Relaxed structures from a DFT study of one Cl2 molecule in organosilicate glass (SiCOH) with CH2 as a quarter of its bridges (modelled as Si32C16O48H32)

They can include metastable forms, forms that only their symmetry keeps from distorting, and reference structures, such as a clean host or a free molecule. Many lattices were held, and may come from another functional. Learned potentials proposed many of the starting structures, and made any amorphous part.

A cell of the film with one added Cl2 (16 C, 2 Cl, 32 H, 48 O and 32 Si atoms), relaxed in r2SCAN+rVV10:
130
Lattice="12.08 0.0068 0.0927 0.0092 11.5785 -0.2185 0.0942 -0.2168 11.8765" pbc="T T T"
O 8.734 7.122 -0.002
O 8.539 0.598 0.214
H 10.311 3.993 0.345
O 2.375 2.052 0.353
H 1.101 9.568 0.359
C 6.619 5.333 0.475
Si 8.467 5.619 0.647
O 11.136 7.91 0.735
H 3.878 6.684 0.789
Si 3.21 0.822 1.008
Si 1.51 3.275 0.977
O 4.672 1.323 1.422
H 2.387 8.983 1.413
C 1.346 9.324 1.392
Cl 5.021 9.585 1.638
Si 11.38 1.483 1.666
O 7.103 2.159 1.708
Si 8.293 1.038 1.767
C 4.007 6.406 1.846
O 1.081 6.524 1.828
Si 0.221 7.925 1.804
O 0.327 2.692 1.907
O 2.412 4.191 1.91
Si 5.533 5.333 2
H 7.323 10.437 2.037
O 11.895 0.072 2.283
O 2.457 0.272 2.334
H 9.611 2.979 2.299
C 9.778 1.904 2.418
Si 5.63 2.232 2.392
O 5.163 3.78 2.365
Si 2.397 5.725 2.404
C 9.092 5.812 2.41
H 9.607 6.78 2.392
H 4.236 7.332 2.382
Si 1.192 10.865 2.372
C 7.837 11.188 2.644
H 9.87 5.078 2.656
H 8.77 10.719 2.988
O 6.362 5.968 3.271
H 9.87 1.721 3.498
H 10.658 8.847 3.489
C 11.56 8.224 3.583
Si 7.893 5.848 3.819
O 2.257 5.601 4.022
O 1.121 10.534 3.964
C 5.714 1.545 4.103
H 11.258 7.278 4.052
H 4.793 10.254 4.19
Si 6.812 0.043 4.379
H 4.709 1.338 4.493
O 8.08 4.409 4.604
O 2.097 8.171 4.568
Si 0.716 9.082 4.594
H 6.173 9.236 4.562
H 6.113 2.361 4.724
H 7.901 8.184 4.652
C 5.731 10.217 4.772
C 8.167 7.207 5.073
Si 2.203 6.672 5.206
H 9.255 7.254 5.254
O 7.961 0.334 5.543
O 0.882 6.465 6.13
O 3.512 6.51 6.12
H 0.558 1.831 6.246
Si 8.368 4.13 6.17
C 0.16 9.232 6.347
H 0.818 3.569 6.437
O 9.976 4.008 6.428
H 11.227 9.66 6.485
Si 5.107 10.23 6.508
O 7.686 2.726 6.604
Si 8.354 1.258 6.798
Si 7.475 6.902 6.781
O 4.086 8.99 6.772
C 0.435 2.672 6.941
O 5.88 7.112 6.946
H 0.835 9.927 6.867
O 4.283 0.041 6.982
O 9.963 1.454 6.956
O 7.717 5.308 7.044
Si 4.337 7.434 7.152
Si 0.253 7.57 7.162
Si 10.711 2.869 7.35
O 10.882 6.998 7.63
H 8.556 8.905 7.674
O 6.248 10.147 7.69
C 8.294 7.924 8.088
O 7.838 0.628 8.176
O 2.897 1.813 8.266
O 1.23 7.684 8.446
Si 3.855 0.537 8.481
Si 1.407 2.413 8.487
O 3.818 7.145 8.668
Si 9.754 7.099 8.792
Si 6.793 11.27 8.755
O 10.373 3.219 8.922
H 7.554 8.105 8.876
O 3.002 10.899 8.93
H 10.585 10.392 9.01
O 1.668 3.879 9.136
H 9.921 0.442 9.228
O 9.288 5.616 9.255
H 5.746 1.825 9.403
C 5.382 0.794 9.508
O 0.578 1.425 9.478
Si 2.436 7.422 9.481
C 10.366 11.251 9.658
O 7.64 10.521 9.928
Si 10.212 4.483 9.951
O 10.451 7.878 10.047
O 11.66 5.235 10.093
Si 1.108 4.827 10.309
O 2.051 6.149 10.417
O 2.627 8.744 10.398
Si 2.478 10.357 10.353
Si 11.911 0.378 10.555
H 5.141 0.646 10.566
O 0.92 10.759 10.559
Si 9.001 10.78 10.824
H 8.904 3.159 11.546
O 3.374 11.018 11.538
C 9.537 4.055 11.61
Si 9.997 7.985 11.604
O 1.051 3.977 11.666
H 6.365 5.899 11.665
Cl 5.77 8.816 11.731
H 6.549 4.161 11.835
O 9.382 9.483 11.751
O 11.508 1.153 11.921

A cell of the film with one added Cl2 (16 C, 2 Cl, 32 H, 48 O and 32 Si atoms), relaxed in r2SCAN+rVV10:
130
Lattice="12.08 0.0068 0.0927 0.0092 11.5785 -0.2185 0.0942 -0.2168 11.8765" pbc="T T T"
O 9.012 9.789 -0.042
H 6.285 4.231 0.111
Si 9.433 8.226 0.101
O 8.499 0.773 0.151
H 10.327 4.308 0.323
H 1.053 9.709 0.433
C 6.462 5.228 0.531
O 2.462 2.057 0.567
O 8.271 7.253 0.648
Si 8.294 5.584 0.749
H 3.808 6.802 0.945
Si 1.582 3.356 0.977
Si 3.402 0.827 1.059
O 10.692 8.076 1.144
O 4.853 1.391 1.435
H 2.229 8.875 1.428
C 1.249 9.37 1.451
Si 11.456 1.573 1.634
Si 8.275 1.092 1.744
O 0.25 2.916 1.788
H 6.803 10.754 1.767
O 7.21 2.34 1.867
O 0.894 6.654 1.933
O 2.344 4.352 1.953
C 3.913 6.521 2.006
Si 5.428 5.37 2.104
Si 12.089 8.077 2.052
O 0.109 0.265 2.155
O 2.743 0.132 2.369
Si 1.351 10.92 2.42
C 7.584 11.195 2.406
C 9.854 1.678 2.507
Si 5.697 2.311 2.498
O 5.097 3.816 2.528
C 9.015 5.39 2.459
Si 2.238 5.863 2.504
H 9.82 6.135 2.483
H 4.195 7.442 2.535
H 8.361 10.427 2.516
H 9.498 4.424 2.609
H 9.684 2.708 2.832
O 6.352 5.996 3.315
H 10.002 1.106 3.434
H 10.621 9.11 3.69
C 11.496 8.449 3.775
Si 7.852 5.652 3.866
H 5.07 9.925 4.047
O 1.215 10.655 4.02
C 5.679 1.48 4.144
O 2.015 5.674 4.11
Si 6.824 -0.001 4.284
H 11.159 7.532 4.275
H 4.653 1.162 4.373
H 6.553 9.185 4.612
O 7.838 4.208 4.676
H 8.227 7.951 4.735
O 2.033 8.233 4.671
Si 0.734 9.254 4.712
C 5.93 10.08 4.723
H 5.949 2.212 4.914
C 8.309 6.934 5.136
O 8.109 0.322 5.291
Si 2.01 6.731 5.312
H 9.375 6.787 5.378
H 0.543 2.07 6.014
Si 8.211 3.967 6.234
O 3.301 6.464 6.238
O 0.642 6.64 6.208
H 0.721 3.773 6.44
O 9.838 3.946 6.421
Si 5.173 10.128 6.394
C 0.223 9.474 6.472
O 5.832 7.024 6.625
O 4.09 8.937 6.59
H 11.306 9.935 6.61
Si 8.46 1.095 6.658
O 7.659 2.514 6.694
O 4.374 -0.038 6.779
O 10.052 1.385 6.815
C 0.402 2.796 6.826
Si 7.416 6.716 6.757
Si 4.34 7.405 7.043
H 0.928 10.148 6.978
O 7.508 5.118 7.111
Si 10.676 2.832 7.292
Si 0.277 7.819 7.304
H 8.334 8.754 7.694
O 6.196 10.038 7.684
O 2.832 1.611 7.948
O 8.04 0.258 7.951
O 10.952 7.478 8.089
C 8.13 7.76 8.105
Si 3.967 0.516 8.256
Si 1.453 2.375 8.283
O 1.546 7.82 8.31
O 4.079 7.259 8.641
Si 6.842 11.22 8.618
H 5.948 1.908 8.814
H 10.441 10.74 8.836
O 10.326 3.055 8.892
O 9.506 5.458 8.906
Si 9.609 7.064 8.907
H 7.352 7.897 8.868
O 3.301 10.877 8.886
O 1.98 3.751 8.963
C 5.532 0.952 9.162
O 0.546 1.518 9.331
Si 2.667 7.483 9.422
H 10.007 0.745 9.58
C 10.404 11.356 9.743
Si 10.328 4.416 9.823
O 11.884 4.958 9.858
O 7.603 10.596 9.917
Si 1.375 4.705 10.097
O 2.354 6.024 10.142
H 5.339 1.052 10.238
Si 2.761 10.455 10.341
O 2.828 8.818 10.379
Cl 11.722 9.177 10.448
Si 12.058 0.494 10.539
O 9.716 7.442 10.472
O 1.315 11.166 10.576
Si 8.933 10.869 10.846
Cl 0.398 7.45 10.877
H 9.019 3.307 11.531
O 1.363 3.967 11.517
C 9.566 4.268 11.525
O 3.676 11.078 11.536
H 6.223 5.738 11.652
O 11.561 1.242 11.884

A cell of the film with one added Cl2 (16 C, 2 Cl, 32 H, 48 O and 32 Si atoms), relaxed in r2SCAN+rVV10:
130
Lattice="12.08 0.0068 0.0927 0.0092 11.5785 -0.2185 0.0942 -0.2168 11.8765" pbc="T T T"
Si 9.656 8.41 0.04
O 8.943 9.864 -0.039
H 9.743 3.653 0.169
O 8.566 7.233 0.217
O 11.543 0.57 0.251
C 6.413 5.509 0.431
Cl 11.44 5.823 0.542
Si 8.295 5.636 0.587
H 0.783 10.046 0.576
O 2.448 2.124 0.75
H 3.527 6.556 0.807
Si 1.516 3.438 0.896
Si 3.395 0.845 1.011
O 4.916 1.36 1.152
O 12.069 2.929 1.168
O 10.719 8.44 1.292
H 2.13 9.193 1.331
C 1.17 9.687 1.534
Si 8.287 1.159 1.604
Si 11.503 1.465 1.603
O 7.228 2.421 1.699
H 6.822 10.814 1.696
C 3.746 6.437 1.882
Si 5.342 5.419 1.978
O 1.802 4.42 2.129
Si 5.685 2.341 2.24
O 5.017 3.822 2.203
H 4.014 7.446 2.233
Si 12.08 8.413 2.28
C 7.591 11.294 2.32
O 2.984 0.166 2.422
C 9.871 1.677 2.408
C 8.923 5.576 2.365
H 9.66 6.386 2.427
O 0.883 7.009 2.431
H 8.378 10.541 2.462
O 0.409 0.748 2.591
H 9.475 4.656 2.587
Si 2.114 5.926 2.647
Si 1.522 11.157 2.588
H 9.789 2.736 2.679
O 6.212 5.982 3.266
H 9.923 1.141 3.367
Si 7.749 5.785 3.8
C 5.662 1.62 3.942
H 4.889 10.151 3.949
C 11.552 8.87 3.986
H 10.805 9.678 3.977
Si 6.765 0.12 4.165
H 4.636 1.373 4.244
O 1.565 10.791 4.164
O 2.182 5.699 4.257
H 6.377 9.306 4.336
H 11.109 8.01 4.503
C 5.813 10.225 4.547
H 6.002 2.417 4.618
O 7.861 4.362 4.624
H 8.055 8.114 4.715
O 2.166 8.294 4.736
Si 0.972 9.433 4.846
H 9.34 7.006 5.142
C 8.242 7.093 5.069
O 7.957 0.376 5.298
Si 2.144 6.806 5.41
Si 8.348 4.053 6.133
H 0.491 1.697 6.199
O 9.974 3.876 6.215
O 0.777 6.791 6.298
Si 5.208 10.164 6.272
O 3.401 6.474 6.37
H 0.867 3.383 6.548
O 4.268 8.869 6.455
Si 8.345 1.182 6.636
O 7.666 2.656 6.585
C 0.539 9.681 6.606
O 4.274 -0.121 6.82
O 9.954 1.345 6.792
Si 7.602 6.805 6.812
O 5.984 6.924 6.791
H 11.68 10.248 6.775
C 0.37 2.49 6.949
O 7.887 5.227 7.127
Si 4.502 7.412 7.085
H 1.328 10.239 7.123
Si 10.654 2.769 7.225
Si 0.414 8.002 7.352
O 6.298 10.095 7.507
H 8.374 8.888 7.834
O 11.005 7.716 7.934
O 7.883 0.495 8.002
O 2.511 1.063 8.173
C 8.269 7.864 8.207
Si 3.838 0.197 8.36
Si 1.301 2.062 8.483
O 1.534 7.948 8.507
Si 6.765 11.243 8.585
O 4.204 7.445 8.68
O 10.192 3.166 8.751
H 5.633 1.808 8.883
H 7.458 7.899 8.949
O 2.047 3.42 8.96
Si 9.846 7.326 8.986
H 10.457 10.181 9.031
O 3.392 10.425 8.952
H 10.004 0.288 9.125
C 5.343 0.808 9.232
O 9.747 5.735 9.158
Si 2.757 7.418 9.397
C 10.323 11.094 9.623
O 0.404 1.4 9.691
O 2.463 5.866 9.718
Si 10.371 4.406 9.813
O 12.004 4.679 9.83
O 7.511 10.585 9.87
Si 1.531 4.562 9.961
O 1.048 10.513 10.207
H 5.2 0.859 10.317
O 10.338 7.987 10.405
Si 2.624 10.149 10.351
Si 11.928 0.07 10.556
O 2.796 8.525 10.629
Si 8.864 10.868 10.765
H 8.496 3.461 10.949
C 9.304 4.098 11.347
O 1.854 4.089 11.455
O 3.312 11.09 11.494
Cl 0.712 6.922 11.564
H 6.226 4.431 11.687
H 6.231 6.184 11.725
O 8.59 0.618 11.886

A cell of the film with one added Cl2 (16 C, 2 Cl, 32 H, 48 O and 32 Si atoms), relaxed in r2SCAN+rVV10:
130
Lattice="11.8382 0.1619 0.2626 0.1612 11.999 0.07 0.2624 0.0721 12.0268" pbc="T T T"
C 9.448 9.125 0.26
O 8.097 4.06 0.473
H 9.876 10.015 0.744
O 4.812 1.435 0.812
H 1.402 0.965 0.869
O 8.363 6.607 0.939
O 2.392 9.847 0.991
H 7.465 11.507 1.071
H 4.128 3.858 1.387
Si 5.907 9.686 1.542
Si 8.548 8.109 1.566
H 7.311 2.473 1.744
Si 8.074 5.174 1.657
C 6.698 11.331 1.834
O 7.052 8.617 1.96
Si 5.618 0.887 2.132
H 1.106 4.839 2.134
O 6.624 5.114 2.375
C 4.094 4.057 2.465
H 10.324 4.816 2.458
H 2.487 7.359 2.474
O 4.6 9.507 2.486
Si 2.984 9.663 2.48
C 6.702 2.275 2.635
H 3.928 5.144 2.568
H 0.26 3.443 2.82
H 7.25 11.13 2.769
O 2.35 1.695 2.898
H 10.563 8.322 2.94
C 1.041 4.188 3.015
C 9.36 4.958 2.969
H 1.106 8.288 3.047
Si 5.835 3.861 3.132
Cl 9.814 12.003 3.1
C 9.523 8.04 3.159
C 2.194 8.17 3.158
Si 2.639 3.277 3.282
O 2.573 11.023 3.284
O 4.613 0.526 3.386
H 7.389 1.976 3.432
Cl 11.734 11.546 3.435
H 9.188 4.047 3.558
Si 3.023 0.444 3.718
H 9.138 8.828 3.821
Si 9.648 6.428 4.096
Si 0.628 5.166 4.519
O 11.198 6.324 4.611
O 3.014 3.294 4.879
O 1.912 6.067 4.926
Si 2.472 7.582 4.866
C 6.04 4.1 4.982
H 6.892 0.753 5.109
H 7.013 4.615 5.051
H 5.294 4.836 5.324
O 4.047 7.538 5.27
O 8.684 6.395 5.427
C 2.641 0.594 5.498
H 1.558 0.439 5.6
H 8.245 1.775 5.607
O 0.323 4.137 5.745
H 8.922 10.641 5.841
C 7.284 1.355 5.94
O 1.7 8.547 5.909
Si 3.113 2.248 6.125
O 6.51 7.647 6.139
H 3.286 11.783 6.116
Si 6.132 2.771 6.292
Si 4.975 7.964 6.514
O 4.636 2.228 6.672
Si 7.896 7.019 6.698
O 4.759 9.534 6.838
H 10.007 11.614 6.804
C 9.12 10.961 6.877
Si 0.971 3.988 7.216
O 11.18 9.036 7.246
O 2.102 2.832 7.261
Si 0.926 8.923 7.267
O 8.735 8.19 7.415
Si 7.757 12.137 7.373
O 6.745 3.42 7.66
O 1.655 5.386 7.681
O 1.329 10.448 7.669
O 6.328 11.415 7.653
O 7.57 5.902 7.823
O 4.552 7.155 7.842
Si 9.697 9.443 7.768
Si 5.062 10.542 8.075
O 3.732 11.42 8.338
O 1.325 7.87 8.443
O 11.61 3.813 8.513
Si 6.885 4.676 8.637
O 8.053 0.846 8.706
Si 2.194 11.169 8.849
Si 1.592 6.355 8.984
O 1.463 0.647 9.171
O 5.403 5.083 9.179
Si 4.582 6.468 9.301
H 3.909 2.252 9.409
O 9.82 9.64 9.388
O 5.374 9.743 9.433
O 3.037 6.268 9.748
O 7.783 4.275 9.911
Si 11.654 4.109 10.117
H 11.182 6.477 10.189
H 2.75 9.193 10.2
Si 7.686 0.708 10.271
C 2.118 10.08 10.319
C 12.099 5.9 10.383
O 5.339 7.367 10.415
O 7.609 8.772 10.397
H 1.084 9.728 10.432
O 6.09 0.733 10.496
Si 1.809 1.601 10.485
C 3.592 2.154 10.457
O 0.906 2.953 10.509
Si 6.006 8.828 10.591
O 10.219 3.765 10.74
Si 8.882 9.738 10.718
H 3.654 3.159 10.893
O 8.417 11.293 10.909
Si 8.663 3.535 11.038
O 8.353 1.941 11.082
H 0.532 5.917 11.168
Si 4.72 0.995 11.331
O 4.145 11.559 11.582
Si 2.624 11.002 11.81
H 0.349 0.294 11.961
C 1.423 0.523 11.957
H 10.57 8.562 12.018
O 5.703 9.408 12.054

A cell of the film with one added Cl2 (16 C, 2 Cl, 32 H, 48 O and 32 Si atoms), relaxed in r2SCAN+rVV10:
130
Lattice="11.8382 0.1619 0.2626 0.1612 11.999 0.07 0.2624 0.0721 12.0268" pbc="T T T"
O 8.072 4.055 0.465
H 9.897 9.988 0.697
O 4.838 1.44 0.791
H 1.457 0.974 0.902
O 8.347 6.602 0.922
O 2.445 9.837 0.974
H 7.463 11.532 1.035
H 4.157 3.867 1.416
Si 8.556 8.103 1.541
Si 5.935 9.699 1.556
Si 8.08 5.17 1.651
H 7.332 2.489 1.754
C 6.726 11.347 1.825
O 7.079 8.63 1.977
Si 5.634 0.899 2.122
H 1.15 4.911 2.167
H 10.359 4.843 2.411
O 6.653 5.113 2.413
C 4.12 4.069 2.494
H 2.525 7.383 2.498
O 4.629 9.527 2.501
Si 3.011 9.691 2.481
C 6.722 2.279 2.64
H 3.966 5.158 2.592
H 7.319 11.173 2.741
H 0.28 3.517 2.826
H 10.619 8.24 2.842
O 2.346 1.731 2.906
C 9.399 4.962 2.934
C 1.07 4.246 3.037
C 9.573 8.028 3.105
H 1.137 8.311 3.058
Si 5.859 3.857 3.162
C 2.225 8.201 3.172
O 2.582 11.06 3.238
Si 2.652 3.306 3.302
O 4.617 0.558 3.367
H 7.407 1.956 3.43
H 9.25 4.044 3.52
Si 3.024 0.463 3.699
H 9.259 8.85 3.763
Si 9.661 6.43 4.07
Si 0.646 5.212 4.546
O 11.196 6.343 4.631
Cl 10.936 1.256 4.718
O 3.013 3.311 4.902
Si 2.499 7.63 4.886
C 6.065 4.079 5.017
O 1.918 6.124 4.964
H 6.826 0.721 5.108
H 7.05 4.571 5.088
O 4.077 7.574 5.288
H 5.335 4.831 5.36
O 8.654 6.401 5.367
C 2.672 0.584 5.49
H 1.607 0.36 5.624
H 8.207 1.716 5.585
O 0.341 4.189 5.775
C 7.248 1.308 5.936
O 1.728 8.609 5.92
H 8.287 10.229 5.974
Si 3.105 2.243 6.131
H 3.381 11.797 6.082
O 6.559 7.738 6.173
H 9.676 11.254 6.242
Si 6.124 2.735 6.315
Si 5.006 8.007 6.531
Cl 10.907 1.504 6.686
O 4.621 2.218 6.686
Si 7.904 6.98 6.682
C 8.86 10.74 6.767
O 4.753 9.569 6.861
Si 0.994 4.009 7.239
O 11.169 9.099 7.191
O 2.099 2.828 7.271
Si 0.908 8.966 7.256
Si 7.713 12.087 7.366
O 8.835 8.011 7.494
O 6.723 3.338 7.713
O 1.695 5.394 7.712
O 7.504 5.821 7.73
Si 9.666 9.38 7.743
O 1.284 10.487 7.686
O 6.258 11.477 7.749
O 4.601 7.171 7.848
Si 5.007 10.566 8.119
O 1.287 7.892 8.424
O 3.677 11.443 8.363
O 11.64 3.841 8.552
Si 6.856 4.642 8.629
O 8.113 0.785 8.669
Si 2.141 11.201 8.872
Si 1.601 6.393 8.99
O 1.416 0.68 9.207
O 5.382 5.072 9.178
Si 4.602 6.483 9.305
O 9.817 9.665 9.349
H 3.895 2.249 9.392
O 5.293 9.737 9.466
O 3.05 6.341 9.75
O 7.79 4.313 9.899
Si 7.716 0.715 10.236
Si 11.677 4.147 10.156
H 11.203 6.508 10.227
H 2.691 9.208 10.189
O 7.594 8.824 10.337
C 2.081 10.106 10.335
C 3.6 2.163 10.447
C 12.126 5.937 10.409
O 5.382 7.354 10.425
O 6.12 0.761 10.468
Si 1.812 1.623 10.518
H 1.044 9.775 10.484
O 0.908 2.978 10.566
Si 5.999 8.838 10.595
Si 8.883 9.757 10.683
O 10.226 3.826 10.759
H 3.679 3.172 10.872
O 8.443 11.314 10.913
O 8.39 1.963 11.018
Si 8.669 3.563 11.022
H 0.577 5.961 11.188
Si 4.746 1.006 11.307
O 4.172 11.566 11.549
Si 2.654 11.011 11.813
H 0.388 0.303 12.009
C 1.461 0.536 11.992
H 10.551 8.532 11.962
O 5.735 9.406 12.069
C 9.706 9.181 12.244

A cell of the film with one added Cl2 (16 C, 2 Cl, 32 H, 48 O and 32 Si atoms), relaxed in r2SCAN+rVV10:
130
Lattice="12.4767 0.0585 -0.1955 0.0595 11.8126 0.023 -0.1961 0.0232 11.8297" pbc="T T T"
H 2.299 3.847 0.144
Si 1.96 10.895 0.054
C 2.335 2.784 0.413
C 10.315 0.258 0.505
H 1.29 2.486 0.584
H 7.494 8.604 0.552
O 0.495 11.199 0.615
Si 6.705 6.29 0.689
H 9.41 11.594 0.749
H 10.203 1.317 0.773
H 8.84 7.529 0.874
H 7.467 3.957 0.976
H 2.454 5.908 1.017
O 5.164 6.75 1.103
C 7.797 7.736 1.156
O 2.965 10.727 1.308
O 5.364 11.781 1.28
Si 11.755 11.293 1.486
C 7.175 4.763 1.661
O 4.745 3.275 1.901
O 11.398 9.744 1.909
Si 3.23 2.694 2.035
H 11.941 5.046 2.019
C 2.506 6.263 2.053
H 1.936 7.203 2.085
Si 4.037 11.549 2.193
H 8.044 4.973 2.298
Si 4.275 6.644 2.474
O 3.327 1.16 2.592
Si 5.817 4.173 2.747
Si 7.837 8.283 2.926
C 12.24 0.446 2.956
H 0.837 0.589 3.035
H 11.745 1.426 2.952
C 12.342 4.96 3.037
O 2.377 3.568 3.105
O 9.257 8.991 3.245
O 6.639 9.339 3.236
Si 1.735 5.075 3.253
O 4.341 8.02 3.341
Si 10.867 9.073 3.291
H 12.136 3.931 3.372
O 4.975 5.445 3.352
O 11.531 7.615 3.501
O 4.398 10.679 3.491
Si 5.153 9.301 3.887
O 6.443 3.294 3.953
O 7.643 7.06 3.994
H 9.05 1.971 4.082
Si 11.457 6.124 4.183
O 9.863 5.738 4.347
O 11.294 10.036 4.51
H 9.789 3.463 4.637
Si 12.036 11.486 4.65
O 2.161 5.649 4.717
C 9.125 2.65 4.948
Si 8.546 6.312 5.126
Si 7.416 3.329 5.259
O 10.995 0.64 5.482
O 5.215 9.257 5.508
H 1.556 10.178 5.501
H 1.798 0.106 5.612
C 1.112 11.132 5.808
C 7.521 5.029 5.949
C 12.197 6.056 5.894
H 6.506 5.441 6.027
Si 9.881 1.531 6.221
Si 1.521 5.542 6.211
O 6.667 2.35 6.339
H 12.062 7.053 6.336
O 9.066 7.34 6.284
O 6.248 11.558 6.308
H 1.379 3.057 6.391
H 11.58 5.374 6.497
H 2.997 3.704 6.622
Si 6.029 10 6.687
O 8.639 0.616 6.758
C 1.94 3.852 6.9
O 7.479 9.312 6.867
Si 7.056 0.927 6.969
H 7.904 4.933 6.976
O 2.284 6.65 7.131
H 5.031 6.962 7.262
O 10.63 2.22 7.513
Si 8.46 8.205 7.52
O 11.657 10.493 7.598
Si 0.654 11.127 7.58
H 5.09 5.343 7.942
O 0.478 0.877 8.015
O 5.201 9.895 8.085
C 4.9 6.397 8.2
O 9.69 8.872 8.308
Si 11.885 1.932 8.515
O 7.605 7.263 8.53
O 1.691 10.303 8.521
O 6.734 0.993 8.56
Si 3.089 6.6 8.556
H -0.081 7.47 8.605
Si 1.763 3.691 8.732
Si 11.08 9.537 8.791
O 0.168 3.291 9.012
O 2.834 8.042 9.265
O 2.643 2.477 9.388
Si 6.226 6.951 9.382
C -0.088 8.236 9.392
Si 1.586 9.032 9.539
C 2.276 5.269 9.589
Si 5.741 9.86 9.62
O 7.277 10.443 9.625
O 9.028 0.594 9.74
Si 7.487 0.231 9.771
O 11.45 1.294 9.943
H 1.386 5.751 10.021
H 12.15 7.79 10.141
O 5.77 8.343 10.13
O 10.836 10.481 10.099
Cl 11.249 4.838 10.391
H 2.933 5.028 10.434
Si 10.395 0.188 10.516
H 7.549 5.297 10.583
O 4.911 10.814 10.638
H 5.846 4.915 10.681
C 6.561 5.752 10.735
Si 2.808 1.799 10.848
O 2.114 0.336 10.896
O 4.401 1.576 11.081
O 1.766 9.545 11.063
O 6.833 0.664 11.196
Si 5.286 0.305 11.514
Cl 10.196 6.081 11.566

A cell of the film with one added Cl2 (16 C, 2 Cl, 32 H, 48 O and 32 Si atoms), relaxed in r2SCAN+rVV10:
130
Lattice="12.4767 0.0585 -0.1955 0.0595 11.8126 0.023 -0.1961 0.0232 11.8297" pbc="T T T"
Si 1.97 10.875 0.041
H 2.304 3.856 0.163
C 2.327 2.793 0.432
Cl 11.462 7.452 0.422
C 10.304 0.148 0.498
H 7.555 8.558 0.519
H 1.278 2.501 0.59
O 0.507 11.145 0.629
Si 6.678 6.273 0.681
H 9.434 11.396 0.686
H 10.092 1.177 0.817
H 8.828 7.401 0.876
H 7.41 3.926 0.962
H 2.407 5.939 1.036
O 5.131 6.722 1.085
C 7.802 7.689 1.146
O 2.986 10.687 1.284
O 5.361 11.787 1.274
Si 11.768 11.246 1.493
C 7.142 4.739 1.649
O 4.726 3.247 1.939
H 11.917 5.046 2.044
O 11.47 9.684 1.969
Si 3.207 2.68 2.055
C 2.484 6.267 2.08
H 1.916 7.207 2.146
Si 4.033 11.534 2.179
H 8.026 4.942 2.267
Si 4.262 6.639 2.472
O 3.29 1.132 2.578
Si 5.8 4.165 2.761
C 12.21 0.462 2.932
H 11.68 1.422 2.887
Si 7.843 8.264 2.904
H 0.801 0.637 3.014
O 2.351 3.554 3.123
C 12.323 4.97 3.059
O 9.277 8.95 3.228
O 6.656 9.341 3.203
Si 1.717 5.067 3.271
O 4.36 8.019 3.328
H 12.111 3.943 3.402
O 4.961 5.443 3.354
Si 10.876 9.072 3.369
O 4.408 10.675 3.479
O 11.576 7.653 3.693
Si 5.175 9.302 3.868
O 6.434 3.309 3.979
O 7.622 7.064 3.992
H 9.048 2.015 4.113
Si 11.454 6.111 4.241
O 9.846 5.763 4.345
O 11.224 10.122 4.536
Si 12.016 11.549 4.647
H 9.773 3.517 4.659
O 2.143 5.63 4.738
C 9.117 2.7 4.975
Si 8.53 6.332 5.129
Si 7.404 3.359 5.285
O 11.017 0.739 5.483
O 5.244 9.268 5.489
H 1.552 10.247 5.485
H 1.785 0.177 5.565
C 1.105 11.203 5.784
C 12.165 5.874 5.942
C 7.501 5.061 5.965
H 6.487 5.477 6.033
Si 9.883 1.586 6.245
Si 1.522 5.499 6.237
O 9.061 7.367 6.276
O 6.251 11.585 6.294
O 6.669 2.376 6.371
H 1.455 3.023 6.44
H 11.632 5.014 6.38
H 11.872 6.737 6.552
H 3.053 3.707 6.715
Si 6.04 10.025 6.672
O 8.65 0.641 6.752
C 1.984 3.841 6.947
O 7.498 9.358 6.855
Si 7.065 0.942 6.972
H 7.88 4.973 6.994
O 2.254 6.646 7.134
H 5.029 6.948 7.25
Si 8.464 8.241 7.51
O 10.615 2.261 7.552
O 11.661 10.569 7.563
Si 0.662 11.204 7.56
H 5.081 5.336 7.946
O 0.475 0.941 8.025
O 5.214 9.911 8.07
C 4.895 6.392 8.193
H 0.048 7.669 8.289
O 9.706 8.907 8.282
Si 11.882 1.985 8.549
Si 3.083 6.618 8.549
O 7.598 7.31 8.521
O 1.717 10.38 8.485
O 6.748 0.977 8.564
Si 11.111 9.567 8.73
Si 1.746 3.718 8.774
O 0.156 3.338 9.054
O 2.868 8.094 9.203
C -0.029 8.272 9.203
O 2.633 2.504 9.424
Si 6.223 6.963 9.37
Si 1.616 9.081 9.467
C 2.267 5.311 9.613
Si 5.734 9.863 9.612
O 7.276 10.426 9.639
O 9.042 0.554 9.741
Si 7.496 0.212 9.777
H 12.219 7.647 9.827
O 11.446 1.309 9.966
H 1.374 5.792 10.041
O 5.743 8.345 10.122
O 10.898 10.472 10.072
Si 10.418 0.162 10.509
H 2.926 5.081 10.46
H 5.947 4.878 10.626
H 7.619 5.388 10.591
O 4.905 10.827 10.624
C 6.593 5.765 10.718
O 2.108 0.346 10.918
Si 2.804 1.81 10.871
O 1.76 9.55 11.01
O 4.399 1.587 11.088
O 6.836 0.662 11.194
Cl 11.097 5.737 11.269
Si 5.285 0.312 11.508
